Relaxed structures: R-3m Ba3Nb2O8(01-15) on P-3m1 BaMg2Bi2(10-11)

2 cells of Ba3Nb2O8(01-15) on 3 of BaMg2Bi2(10-11), with [2-1-10] along [1-10-1]; the film is strained by +2.3% and −2.0% in the plane and −0.3% along its normal. The learned potential PET-MAD placed the film on the substrate, for up to three pairs of terminations. DFT then relaxed up to 6 Å on each side of the interface, with the rest of the substrate held and the rest of the film rigid, and the same atoms of each slab alone.

The interface (54 Ba, 36 Bi, 36 Mg, 24 Nb and 96 O atoms), relaxed in r2SCAN+rVV10:
246
Lattice="-7.2907 -9.2601 0 7.2907 -9.2601 0 0 0 56" pbc="T T F"
Mg -2.434 -13.624 7.583
Mg 2.426 -13.624 7.583
Mg -0.004 -4.364 7.583
Bi -4.862 -12.164 7.874
Bi -0.002 -12.164 7.874
Bi 4.859 -12.164 7.874
Ba -2.431 -9.574 8.16
Ba 2.429 -9.574 8.16
Ba -0.001 -0.314 8.16
Bi -4.862 -7.038 8.404
Bi -0.002 -7.038 8.404
Bi 4.859 -7.038 8.404
Mg -0.002 -14.891 9.305
Mg -2.432 -5.631 9.305
Mg 2.429 -5.631 9.305
Mg -4.859 -11.738 10.809
Mg 0.001 -11.738 10.809
Mg 4.862 -11.738 10.809
Bi -2.431 -10.247 11.662
Bi 2.43 -10.247 11.662
Bi -0.001 -0.987 11.662
Ba -4.861 -7.654 11.944
Ba 0 -7.654 11.944
Ba 4.861 -7.654 11.944
Bi 0 -14.33 12.201
Bi -2.43 -5.07 12.201
Bi 2.43 -5.07 12.201
Mg -2.43 -12.862 13.027
Mg 2.43 -12.862 13.027
Mg 0 -3.602 13.027
Mg -2.43 -9.792 14.611
Mg 2.43 -9.792 14.611
Mg 0 -0.532 14.611
Bi -4.861 -8.324 15.437
Bi 0 -8.324 15.437
Bi 4.861 -8.324 15.437
Ba 0 -15 15.694
Ba -2.43 -5.74 15.694
Ba 2.43 -5.74 15.694
Bi -2.43 -12.416 15.95
Bi 2.43 -12.416 15.95
Bi 0 -3.156 15.95
Mg -4.861 -10.949 16.776
Mg 0 -10.949 16.776
Mg 4.861 -10.949 16.776
Mg -4.861 -7.878 18.36
Mg 0 -7.878 18.36
Mg 4.861 -7.878 18.36
Bi 0 -15.671 19.186
Bi -2.43 -6.411 19.186
Bi 2.43 -6.411 19.186
Ba -2.43 -13.087 19.443
Ba 2.43 -13.087 19.443
Ba 0 -3.827 19.443
Bi -4.861 -10.503 19.7
Bi 0 -10.503 19.7
Bi 4.861 -10.503 19.7
Mg 0 -18.295 20.526
Mg -2.43 -9.035 20.526
Mg 2.43 -9.035 20.526
Mg 0 -15.225 22.11
Mg -2.43 -5.965 22.11
Mg 2.43 -5.965 22.11
Bi -2.43 -13.757 22.936
Bi 2.43 -13.757 22.936
Bi 0 -4.497 22.936
Ba -4.874 -11.192 23.241
Ba 0.014 -11.15 23.202
Ba 4.847 -11.167 23.189
Bi -2.448 -8.599 23.426
Bi -0.017 -17.871 23.472
Bi 2.451 -8.558 23.487
Mg -4.892 -7.139 24.233
Mg -0.023 -7.146 24.265
Mg 4.902 -7.098 24.341
Mg 2.391 -13.208 25.787
Mg -0.118 -3.99 25.823
Mg -2.317 -13.159 25.88
Bi 4.813 -11.838 26.676
Bi 0.034 -11.606 26.779
Bi -4.872 -11.924 26.892
Ba -2.561 -9.22 26.909
Mg 2.42 -5.451 26.938
Ba 2.548 -9.241 27.029
Bi -4.982 -6.712 27.12
Ba -0.022 -0.129 27.086
Bi -0.069 -6.751 27.207
Bi 4.954 -6.62 27.36
Mg -2.557 -5.225 27.638
Mg 0.096 -14.285 27.729
O 3.446 -9.676 29.39
O -3.02 -8.68 29.422
O 0.412 -14.08 29.632
O -2.813 -5.334 29.589
O 0.337 -0.467 29.664
O -2.118 -12.362 30.217
Nb -3.397 -7.002 30.261
Ba 3.185 -12.197 30.364
O 1.687 -7.547 30.506
O -1.582 -2.833 30.506
Ba -4.005 -10.638 30.733
Ba -0.447 -9.226 30.701
Ba -0.316 -5.317 30.658
Ba 3.353 -5.019 30.74
Ba -0.102 -16.568 30.758
Nb -0.498 -12.988 30.82
Nb 3.195 -8.559 30.835
Nb -0.139 -1.806 30.876
O 1.234 -3.069 31.081
O -4.864 -6.827 31.341
O 0.654 -11.659 31.422
O 4.543 -7.377 31.415
O -2.007 -7.235 31.445
O -0.829 -14.246 32.124
O 2.95 -9.808 32.16
O -0.37 -0.987 32.508
O -1.9 -10.321 32.695
O 1.8 -5.651 32.77
O -4.869 -9.563 32.882
O -3.554 -12.798 32.964
O -1.194 -4.892 32.953
O 0.17 -8.3 33.1
O 3.39 -12.582 33.216
O -0.094 -16.819 33.426
Nb -2.442 -11.637 33.89
Nb 1.226 -7.008 33.902
Ba -2.438 -15.302 34.035
Ba 1.245 -14.467 34.015
Ba 1.181 -10.692 33.977
Ba 4.868 -9.744 34.031
Nb -6.1 -8.806 34.027
Ba -2.47 -7.955 34.023
Ba 1.151 -3.278 34.027
Nb -2.445 -4.158 34.054
O -0.954 -12.562 34.505
O 2.747 -7.876 34.52
O -5.017 -7.698 35.094
O -1.371 -3.068 35.094
O -3.138 -5.465 35.153
O 0.508 -0.835 35.153
O -3.331 -10.896 35.32
O 0.315 -6.266 35.32
O -0.11 -9.644 35.961
O 3.536 -5.014 35.961
O -0.307 -15.082 36.127
O 3.338 -10.452 36.127
O 1.554 -12.831 36.176
O 5.199 -8.201 36.176
O -2.477 -7.882 36.755
O 1.169 -3.252 36.755
Nb -0.949 -16.435 37.204
Nb 2.696 -11.805 37.204
Ba -1.01 -12.677 37.279
Ba -4.67 -9.892 37.274
Ba 2.635 -8.047 37.279
Ba -4.625 -6.202 37.295
Ba -1.025 -5.261 37.274
Ba -0.979 -1.572 37.295
Nb -1.06 -8.916 37.362
Nb 2.586 -4.286 37.362
O 0.459 -17.485 37.806
O 4.104 -12.855 37.806
O -3.573 -12.502 38.383
O -1.694 -10.27 38.442
O 0.073 -7.872 38.383
O 1.952 -5.639 38.442
O -1.887 -15.701 38.61
O 1.759 -11.071 38.61
O 1.335 -14.449 39.25
O 4.98 -9.819 39.25
O -6.154 -10.627 39.416
O -2.508 -5.997 39.416
O -4.293 -8.375 39.465
O -0.648 -3.745 39.465
O -1.033 -12.686 40.044
O 2.613 -8.056 40.044
Nb -3.15 -7.349 40.493
Nb 0.495 -2.719 40.493
Ba 0.434 -17.481 40.569
Ba 4.079 -12.851 40.569
Ba -3.181 -11.007 40.584
Ba 0.419 -10.066 40.564
Ba 0.465 -6.377 40.584
Ba 4.065 -5.436 40.564
Nb 0.384 -13.721 40.651
Nb 4.029 -9.091 40.651
O -1.743 -8.399 41.096
O 1.903 -3.769 41.096
O -0.25 -15.074 41.731
O 1.517 -12.677 41.673
O 3.396 -10.444 41.731
O 5.162 -8.047 41.673
O -4.088 -6.615 41.899
O -0.443 -1.985 41.899
O -4.512 -9.993 42.539
O -0.867 -5.363 42.539
O -1.064 -10.801 42.706
O 2.581 -6.171 42.706
O -2.849 -13.18 42.755
O 0.796 -8.55 42.755
O 0.336 -17.659 43.324
O 3.982 -13.029 43.324
Ba 1.856 -14.827 43.817
Nb -1.751 -12.108 43.81
Ba 5.501 -10.197 43.817
Nb 1.895 -7.478 43.81
Ba -1.779 -15.76 43.875
Ba 1.866 -11.13 43.875
Ba -1.745 -8.418 43.868
Ba 1.9 -3.788 43.868
Nb -5.431 -9.258 43.952
Nb -1.785 -4.628 43.952
O -0.308 -13.078 44.508
O 3.337 -8.448 44.508
O -4.328 -8.005 44.77
O -0.683 -3.375 44.77
O -2.738 -11.142 45.036
O 0.907 -6.511 45.036
O -5.925 -10.596 45.132
O -2.28 -5.966 45.132
O -3.135 -14.368 45.55
O 0.511 -9.738 45.55
O 0.314 -15.865 45.764
O 3.959 -11.235 45.764
O 2.255 -13.648 46.571
O 5.9 -9.018 46.571
O -1.967 -8.452 46.837
O 1.679 -3.822 46.837
Ba -3.957 -6.788 46.986
Ba -0.311 -2.158 46.986
Nb -0.082 -17.053 47.139
Nb 3.563 -12.423 47.139
Nb -0.424 -9.493 47.141
Nb 3.222 -4.863 47.141
Ba -0.466 -13.488 47.257
Ba -3.736 -10.652 47.276
Ba 3.18 -8.857 47.257
Ba -0.091 -6.022 47.276
O -5.813 -8.722 47.67
O -2.168 -4.092 47.67
O -1.046 -11.042 47.876
O 2.6 -6.412 47.876
O -3.011 -13.064 48.177
O 0.635 -8.434 48.177
O -0.691 -15.885 48.375
O 2.955 -11.255 48.375

The strained slab of R-3m Ba3Nb2O8(01-15) alone (36 Ba, 24 Nb and 96 O atoms), relaxed in r2SCAN+rVV10:
156
Lattice="-7.2907 -9.2601 0 7.2907 -9.2601 0 0 0 33.6" pbc="T T F"
O 3.271 -9.793 7.272
O 0.462 -14.008 7.579
O -4.801 -7.872 7.578
O -3.098 -5.281 7.761
O -6.862 -9.789 7.937
O -1.435 -3.026 7.902
O -2.009 -12.151 8.07
O 1.531 -7.492 8.21
Ba 3.273 -12.16 8.438
Ba -4.112 -10.26 8.54
Nb 3.081 -8.513 8.533
Ba -0.502 -5.51 8.511
Ba -0.032 -16.573 8.565
Nb -3.789 -6.752 8.594
Nb -0.141 -2.057 8.747
Nb -0.49 -13.019 8.751
Ba -0.299 -9.412 8.815
O 4.52 -7.329 8.792
Ba 3.415 -4.892 8.808
O 1.364 -3.197 8.839
O -2.278 -7.771 9.06
O 0.698 -11.791 9.531
O -1.045 -14.314 9.963
O 2.865 -9.584 10.039
O -4.82 -6.324 10.082
O -0.704 -1.726 10.478
O -1.942 -10.272 10.676
O 1.79 -5.648 10.712
O -5.053 -9.583 10.763
O -1.42 -5.051 10.79
O -3.57 -12.802 10.986
O 0.111 -8.228 11.036
O -0.27 -16.997 11.32
O 3.419 -12.402 11.267
Nb -2.45 -11.607 11.85
Ba 1.188 -14.348 11.936
Ba 4.861 -9.758 11.923
Ba -2.496 -7.853 11.937
Nb 1.21 -6.978 11.86
Ba -2.448 -15.293 12.031
Ba 1.242 -10.639 11.986
Nb -6.134 -8.748 12.004
Nb -2.464 -4.128 12.003
Ba 1.15 -3.209 11.956
O -0.956 -12.53 12.458
O 2.715 -7.855 12.496
O -5.033 -7.666 13.047
O -1.387 -3.036 13.047
O -3.154 -5.434 13.106
O 0.492 -0.803 13.106
O -3.347 -10.865 13.274
O 0.299 -6.235 13.274
O -0.126 -9.613 13.914
O 3.52 -4.983 13.914
O -0.323 -15.051 14.08
O 1.538 -12.8 14.129
O 3.322 -10.421 14.08
O 5.183 -8.169 14.129
O -2.493 -7.85 14.708
O 1.153 -3.22 14.708
Nb -0.965 -16.403 15.157
Ba -1.026 -12.645 15.232
Nb 2.68 -11.773 15.157
Ba -4.686 -9.86 15.228
Ba 2.619 -8.015 15.232
Ba -4.641 -6.171 15.248
Ba -1.041 -5.23 15.228
Ba -0.995 -1.541 15.248
Nb -1.076 -8.885 15.315
Nb 2.57 -4.255 15.315
O 0.443 -17.453 15.76
O 4.088 -12.823 15.76
O -3.589 -12.471 16.337
O 0.057 -7.841 16.337
O -1.71 -10.238 16.395
O 1.936 -5.608 16.395
O -1.903 -15.669 16.563
O 1.743 -11.039 16.563
O 1.319 -14.417 17.203
O 4.964 -9.787 17.203
O -6.17 -10.595 17.37
O -4.309 -8.344 17.418
O -2.524 -5.965 17.37
O -0.664 -3.714 17.418
O -1.049 -12.655 17.998
O 2.597 -8.025 17.998
Nb -3.166 -7.318 18.446
Nb 0.479 -2.688 18.446
Ba 0.418 -17.45 18.522
Ba 4.063 -12.82 18.522
Ba -3.197 -10.975 18.537
Ba 0.403 -10.035 18.517
Ba 0.449 -6.345 18.537
Ba 4.049 -5.404 18.517
Nb 0.368 -13.689 18.604
Nb 4.013 -9.059 18.604
O -1.758 -8.368 19.049
O 1.887 -3.738 19.049
O 1.501 -12.645 19.626
O 5.146 -8.015 19.626
O -0.266 -15.043 19.685
O 3.38 -10.413 19.685
O -4.104 -6.584 19.852
O -0.459 -1.954 19.852
O -4.528 -9.962 20.493
O -0.883 -5.332 20.493
O -2.865 -13.148 20.708
O -1.08 -10.77 20.659
O 0.78 -8.518 20.708
O 2.565 -6.14 20.659
O 0.32 -17.628 21.277
O 3.966 -12.998 21.277
Ba -1.795 -15.728 21.828
Ba 1.84 -14.796 21.771
Nb -1.767 -12.076 21.763
Ba 1.85 -11.098 21.828
Ba 5.485 -10.166 21.771
Ba -1.761 -8.386 21.822
Nb 1.879 -7.446 21.763
Ba 1.884 -3.756 21.822
Nb -5.447 -9.227 21.905
Nb -1.801 -4.596 21.905
O -0.324 -13.047 22.462
O 3.321 -8.417 22.462
O -4.344 -7.974 22.723
O -0.699 -3.344 22.723
O -2.754 -11.11 22.99
O 0.891 -6.48 22.99
O -5.941 -10.565 23.086
O -2.296 -5.935 23.086
O -3.151 -14.336 23.503
O 0.495 -9.706 23.503
O 0.298 -15.834 23.718
O 3.943 -11.204 23.718
O 2.239 -13.617 24.525
O 5.884 -8.986 24.525
O -1.983 -8.421 24.79
O 1.663 -3.791 24.79
Ba -3.973 -6.757 24.939
Ba -0.327 -2.127 24.939
Nb -0.098 -17.021 25.093
Nb 3.547 -12.392 25.093
Nb -0.44 -9.461 25.094
Nb 3.206 -4.831 25.094
Ba -0.481 -13.456 25.211
Ba -3.752 -10.621 25.23
Ba 3.164 -8.826 25.211
Ba -0.107 -5.991 25.23
O -5.829 -8.69 25.623
O -2.184 -4.06 25.623
O -1.062 -11.011 25.829
O 2.584 -6.381 25.829
O -3.027 -13.032 26.13
O 0.619 -8.402 26.13
O -0.707 -15.854 26.328
O 2.939 -11.224 26.328
